Relaxed crystal structures

CaTm2O4 (Fd-3m), relaxed in HSE06:
{"group": "Fd-3m", "origin": 2, "cell": {"a": 9.454}, "sites": [["Ca", "8a", 0.125, 0.125, 0.125], ["Tm", "16d", 0.5, 0.5, 0.5], ["O", "32e", 0.264, 0.264, 0.264]]}

Ca2SiO4 (Fd-3m), relaxed in HSE06:
{"group": "Fd-3m", "origin": 2, "cell": {"a": 8.787}, "sites": [["Ca", "16c", 0, 0, 0], ["Si", "8b", 0.375, 0.375, 0.375], ["O", "32e", 0.2653, 0.2653, 0.2653]]}

Li2WO4 (Fd-3m), relaxed in HSE06:
{"group": "Fd-3m", "origin": 2, "cell": {"a": 8.473}, "sites": [["Li", "16c", 0, 0, 0], ["W", "8b", 0.375, 0.375, 0.375], ["O", "32e", 0.254, 0.254, 0.254]]}
